Relaxed crystal structures

KSb5S8 (Pc), relaxed in r2SCAN+rVV10:
{"group": "Pc", "cell": {"a": 8.182, "b": 19.437, "c": 12.075, "beta": 131.16}, "sites": [["K", "2a", 0, 0.0507, 0], ["K", "2a", 0.0768, 0.441, 0.2711], ["Sb", "2a", 0.0552, 0.1296, 0.7341], ["Sb", "2a", 0.2593, 0.2605, 0.2554], ["Sb", "2a", 0.2817, 0.2274, 0.5613], ["Sb", "2a", 0.445, 0.3709, 0.0581], ["Sb", "2a", 0.4853, 0.0456, 0.4686], ["Sb", "2a", 0.5011, 0.4576, 0.72], ["Sb", "2a", 0.6727, 0.1506, 0.2958], ["Sb", "2a", 0.6803, 0.2139, 0.0032], ["Sb", "2a", 0.8726, 0.2888, 0.8132], ["Sb", "2a", 0.9152, 0.3519, 0.533], ["S", "2a", 0.0359, 0.1587, 0.2139], ["S", "2a", 0.0595, 0.4012, 0.8544], ["S", "2a", 0.0774, 0.1106, 0.5432], ["S", "2a", 0.0966, 0.4607, 0.5524], ["S", "2a", 0.2487, 0.2781, 0.7318], ["S", "2a", 0.2978, 0.2243, 0.0822], ["S", "2a", 0.4137, 0.0818, 0.9565], ["S", "2a", 0.4717, 0.4034, 0.2645], ["S", "2a", 0.513, 0.3423, 0.6036], ["S", "2a", 0.5123, 0.0356, 0.2798], ["S", "2a", 0.5511, 0.4928, 0.055], ["S", "2a", 0.6292, 0.1972, 0.4651], ["S", "2a", 0.6521, 0.1662, 0.8061], ["S", "2a", 0.8567, 0.323, 0.0061], ["S", "2a", 0.8688, 0.0173, 0.6857], ["S", "2a", 0.9145, 0.2936, 0.3519]]}

K3SbS4 (Cmc21), relaxed in r2SCAN+rVV10:
{"group": "Cmc2_1", "cell": {"a": 10.59, "b": 11.225, "c": 7.641}, "sites": [["Sb", "4a", 0, 0.2551, 0], ["S", "4a", 0, 0.4106, 0.2067], ["S", "4a", 0, 0.0698, 0.1452], ["S", "8b", 0.1807, 0.2704, 0.8233], ["K", "4a", 0, 0.203, 0.5008], ["K", "8b", 0.2763, 0.0299, -0.0081]]}

K3SbS3 (P213), relaxed in r2SCAN+rVV10:
{"group": "P2_13", "cell": {"a": 9.385}, "sites": [["Sb", "4a", 0.2805, 0.2805, 0.2805], ["K", "4a", 0.0613, 0.0613, 0.0613], ["K", "4a", 0.5668, 0.5668, 0.5668], ["K", "4a", 0.823, 0.823, 0.823], ["S", "12b", 0.032, 0.2538, 0.351]]}

K2S2 (Cmce), relaxed in r2SCAN+rVV10:
{"group": "Cmce", "cell": {"a": 8.252, "b": 8.558, "c": 6.97}, "sites": [["K", "8e", 0.25, 0.351, 0.25], ["S", "8f", 0, 0.0961, 0.0966]]}

K2S (Pnma), relaxed in r2SCAN+rVV10:
{"group": "Pnma", "cell": {"a": 7.846, "b": 4.83, "c": 9.447}, "sites": [["K", "4c", 0.1493, 0.25, 0.4255], ["K", "4c", 0.0236, 0.25, 0.8255], ["S", "4c", 0.2499, 0.25, 0.1113]]}
